Relaxed surfaces of Zr3O (P6322)

Miller indices refer to the conventional cell with roughly a = 5.7 Å, c = 5.2 Å. A slab's termination, or an adsorbate's site, needn't be the most stable one. Unless it was free, the lattice is the bulk crystal's, which may come from another functional.

A (11-21) slab (12 O and 36 Zr atoms), relaxed in RPBE with the first 31 atoms held:
48
Lattice="7.7439 0 0 -2.9394 15.2064 0 0 0 22.5058" pbc="T T F"
O 3.53 11.941 6.543
O 4.755 0.283 7.304
O 3.296 7.906 7.313
Zr 2.1 13.25 7.297
Zr 1.418 3.117 7.385
Zr 3.506 5.65 7.449
Zr 5.552 8.173 7.445
Zr -0.071 10.735 7.432
Zr 6.995 0.579 7.485
Zr 3.115 10.176 7.586
Zr 5.119 12.711 7.711
Zr 2.537 0.184 7.797
Zr 4.527 2.582 7.793
Zr 6.632 5.186 7.761
Zr 1.066 7.758 7.813
O 0.89 1.395 8.752
O -0.579 8.999 8.752
Zr 4.943 0.143 9.779
Zr 7.072 2.723 9.779
Zr 1.381 5.25 9.825
Zr 3.473 7.746 9.779
Zr 5.603 10.327 9.779
Zr -0.088 12.854 9.825
O -0.89 4.995 10.003
O -2.36 12.598 10.003
Zr 2.452 2.198 10.227
Zr 4.582 4.779 10.227
Zr -1.071 7.274 10.181
Zr 0.982 9.801 10.227
Zr 3.112 12.382 10.227
Zr -2.54 14.877 10.181
O 1.493 13.678 11.244
O 2.961 6.065 11.266
Zr 4.912 2.256 12.232
Zr -0.651 4.825 12.249
Zr 1.44 7.422 12.202
Zr -0.005 15.074 12.207
Zr -2.206 12.346 12.288
Zr 3.426 9.906 12.407
Zr 0.38 1.832 12.546
Zr 0.99 11.913 12.502
Zr 2.495 4.318 12.583
Zr 4.594 6.863 12.574
Zr 3.084 14.524 12.62
O 2.636 2.067 12.703
Zr -1.108 9.496 12.706
O 1.146 9.639 12.689
O 5.069 10.65 13.463

A (11-21) slab with H added as an adsorbate (1 H, 12 O and 36 Zr atoms), relaxed in RPBE with the first 31 atoms held:
49
Lattice="7.7439 0 0 -2.9394 15.2064 0 0 0 22.5058" pbc="T T F"
O 3.53 11.941 6.543
O 4.755 0.283 7.304
O 3.296 7.906 7.313
Zr 2.1 13.25 7.297
Zr 1.418 3.117 7.385
Zr 3.506 5.65 7.449
Zr 5.552 8.173 7.445
Zr -0.071 10.735 7.432
Zr 6.995 0.579 7.485
Zr 3.115 10.176 7.586
Zr 5.119 12.711 7.711
Zr 2.537 0.184 7.797
Zr 4.527 2.582 7.793
Zr 6.632 5.186 7.761
Zr 1.066 7.758 7.813
O 0.89 1.395 8.752
O -0.579 8.999 8.752
Zr 4.943 0.143 9.779
Zr 7.072 2.723 9.779
Zr 1.381 5.25 9.825
Zr 3.473 7.746 9.779
Zr 5.603 10.327 9.779
Zr -0.088 12.854 9.825
O -0.89 4.995 10.003
O -2.36 12.598 10.003
Zr 2.452 2.198 10.227
Zr 4.582 4.779 10.227
Zr -1.071 7.274 10.181
Zr 0.982 9.801 10.227
Zr 3.112 12.382 10.227
Zr -2.54 14.877 10.181
O 2.967 6.065 11.262
O 1.498 13.668 11.254
Zr 4.917 2.279 12.243
Zr -0.629 4.833 12.243
Zr 1.445 7.416 12.205
Zr -0.01 15.074 12.199
Zr -2.21 12.345 12.291
Zr 3.426 9.907 12.402
Zr 0.983 11.907 12.508
Zr 0.39 1.818 12.57
Zr 2.514 4.329 12.591
Zr 4.604 6.863 12.574
Zr 3.085 14.515 12.606
O 2.619 2.076 12.688
Zr -1.106 9.491 12.709
O 1.15 9.637 12.692
H 6.349 1.204 13.514
O 5.07 10.643 13.46

A (11-21) slab with H added as an adsorbate (1 H, 12 O and 36 Zr atoms), relaxed in RPBE with the first 31 atoms held:
49
Lattice="7.7439 0 0 -2.9394 15.2064 0 0 0 22.5058" pbc="T T F"
O 5.073 10.647 6.545
O 2.642 2.065 7.303
Zr -1.104 9.492 7.299
O 1.151 9.633 7.315
Zr 2.502 4.318 7.425
Zr 4.6 6.863 7.431
Zr 3.091 14.524 7.383
Zr 0.387 1.831 7.46
Zr 0.993 11.906 7.5
Zr 3.43 9.904 7.602
Zr -2.202 12.345 7.718
Zr 4.916 2.254 7.774
Zr -0.648 4.824 7.757
Zr 1.449 7.418 7.81
Zr 0.002 15.069 7.799
O 2.982 6.06 8.752
O 1.512 13.663 8.752
Zr 2.452 2.198 9.779
Zr 4.582 4.779 9.779
Zr -1.071 7.274 9.825
Zr 0.982 9.801 9.779
Zr 3.112 12.382 9.779
Zr -2.54 14.877 9.825
O -0.89 4.995 10.003
O -2.36 12.598 10.003
Zr 4.943 0.143 10.227
Zr 7.072 2.723 10.227
Zr 1.381 5.25 10.181
Zr 3.473 7.746 10.227
Zr 5.603 10.327 10.227
Zr -0.088 12.854 10.181
O -0.558 8.985 11.249
O 0.88 1.385 11.277
Zr 2.544 0.173 12.21
Zr 4.545 2.596 12.224
Zr 6.641 5.203 12.24
Zr 1.07 7.751 12.195
Zr 5.121 12.704 12.293
Zr 3.128 10.166 12.421
Zr 6.982 0.574 12.53
Zr 1.406 3.113 12.614
Zr 3.487 5.648 12.583
Zr 5.572 8.173 12.569
Zr -0.072 10.73 12.571
O 4.757 0.271 12.703
O 3.317 7.886 12.681
Zr 2.097 13.234 12.708
H 3.218 3.776 13.508
O 3.532 11.933 13.463

A (11-21) slab with H added as an adsorbate (1 H, 12 O and 36 Zr atoms), relaxed in RPBE with the first 31 atoms held:
49
Lattice="7.7439 0 0 -2.9394 15.2064 0 0 0 22.5058" pbc="T T F"
O 3.53 11.941 6.543
O 4.755 0.283 7.304
O 3.296 7.906 7.313
Zr 2.1 13.25 7.297
Zr 1.418 3.117 7.385
Zr 3.506 5.65 7.449
Zr 5.552 8.173 7.445
Zr -0.071 10.735 7.432
Zr 6.995 0.579 7.485
Zr 3.115 10.176 7.586
Zr 5.119 12.711 7.711
Zr 2.537 0.184 7.797
Zr 4.527 2.582 7.793
Zr 6.632 5.186 7.761
Zr 1.066 7.758 7.813
O 0.89 1.395 8.752
O -0.579 8.999 8.752
Zr 4.943 0.143 9.779
Zr 7.072 2.723 9.779
Zr 1.381 5.25 9.825
Zr 3.473 7.746 9.779
Zr 5.603 10.327 9.779
Zr -0.088 12.854 9.825
O -0.89 4.995 10.003
O -2.36 12.598 10.003
Zr 2.452 2.198 10.227
Zr 4.582 4.779 10.227
Zr -1.071 7.274 10.181
Zr 0.982 9.801 10.227
Zr 3.112 12.382 10.227
Zr -2.54 14.877 10.181
O 1.493 13.675 11.243
O 2.954 6.071 11.297
Zr 4.926 2.238 12.239
Zr -0.003 15.069 12.206
Zr -0.599 4.835 12.253
Zr 1.45 7.422 12.264
Zr -2.2 12.353 12.29
Zr 3.439 9.907 12.404
Zr 0.385 1.819 12.54
Zr 1.002 11.911 12.506
Zr 2.464 4.305 12.599
Zr 4.627 6.876 12.557
Zr 3.084 14.519 12.622
O 2.654 2.079 12.693
Zr -1.093 9.509 12.706
O 1.168 9.631 12.677
H 1.045 5.656 13.367
O 5.079 10.657 13.461

A (11-21) slab with OH added as an adsorbate (1 H, 13 O and 36 Zr atoms), relaxed in RPBE with the first 31 atoms held:
50
Lattice="7.7439 0 0 -2.9394 15.2064 0 0 0 22.5058" pbc="T T F"
O 3.53 11.941 6.543
O 4.755 0.283 7.304
O 3.296 7.906 7.313
Zr 2.1 13.25 7.297
Zr 1.418 3.117 7.385
Zr 3.506 5.65 7.449
Zr 5.552 8.173 7.445
Zr -0.071 10.735 7.432
Zr 6.995 0.579 7.485
Zr 3.115 10.176 7.586
Zr 5.119 12.711 7.711
Zr 2.537 0.184 7.797
Zr 4.527 2.582 7.793
Zr 6.632 5.186 7.761
Zr 1.066 7.758 7.813
O 0.89 1.395 8.752
O -0.579 8.999 8.752
Zr 4.943 0.143 9.779
Zr 7.072 2.723 9.779
Zr 1.381 5.25 9.825
Zr 3.473 7.746 9.779
Zr 5.603 10.327 9.779
Zr -0.088 12.854 9.825
O -0.89 4.995 10.003
O -2.36 12.598 10.003
Zr 2.452 2.198 10.227
Zr 4.582 4.779 10.227
Zr -1.071 7.274 10.181
Zr 0.982 9.801 10.227
Zr 3.112 12.382 10.227
Zr -2.54 14.877 10.181
O 1.496 13.657 11.245
O 2.968 6.064 11.261
Zr 4.895 2.272 12.229
Zr -0.612 4.862 12.236
Zr 1.447 7.413 12.207
Zr -0.013 15.06 12.173
Zr -2.214 12.33 12.281
Zr 3.423 9.908 12.401
Zr 0.981 11.9 12.515
Zr 0.441 1.831 12.588
Zr 2.529 4.338 12.602
Zr 4.603 6.857 12.575
Zr 3.072 14.455 12.623
O 2.645 2.072 12.676
Zr -1.108 9.48 12.705
O 1.145 9.632 12.695
O 5.069 10.628 13.461
O 6.436 1.132 13.739
H 6.305 1.335 14.682

A (11-21) slab with OH added as an adsorbate (1 H, 13 O and 36 Zr atoms), relaxed in RPBE with the first 31 atoms held:
50
Lattice="7.7439 0 0 -2.9394 15.2064 0 0 0 22.5058" pbc="T T F"
O 5.073 10.647 6.545
O 2.642 2.065 7.303
Zr -1.104 9.492 7.299
O 1.151 9.633 7.315
Zr 2.502 4.318 7.425
Zr 4.6 6.863 7.431
Zr 3.091 14.524 7.383
Zr 0.387 1.831 7.46
Zr 0.993 11.906 7.5
Zr 3.43 9.904 7.602
Zr -2.202 12.345 7.718
Zr 4.916 2.254 7.774
Zr -0.648 4.824 7.757
Zr 1.449 7.418 7.81
Zr 0.002 15.069 7.799
O 2.982 6.06 8.752
O 1.512 13.663 8.752
Zr 2.452 2.198 9.779
Zr 4.582 4.779 9.779
Zr -1.071 7.274 9.825
Zr 0.982 9.801 9.779
Zr 3.112 12.382 9.779
Zr -2.54 14.877 9.825
O -0.89 4.995 10.003
O -2.36 12.598 10.003
Zr 4.943 0.143 10.227
Zr 7.072 2.723 10.227
Zr 1.381 5.25 10.181
Zr 3.473 7.746 10.227
Zr 5.603 10.327 10.227
Zr -0.088 12.854 10.181
O -0.56 8.993 11.248
O 0.869 1.375 11.269
Zr 2.529 0.16 12.197
Zr 4.552 2.584 12.201
Zr 6.646 5.223 12.228
Zr 1.067 7.764 12.186
Zr 5.124 12.702 12.292
Zr 3.127 10.174 12.41
Zr 6.967 0.569 12.534
Zr 1.35 3.074 12.642
Zr 3.482 5.691 12.609
Zr 5.581 8.188 12.58
Zr -0.07 10.741 12.568
O 4.738 0.277 12.703
O 3.316 7.903 12.672
Zr 2.086 13.237 12.706
O 3.527 11.937 13.457
O 3.107 3.843 13.759
H 3.323 3.729 14.702
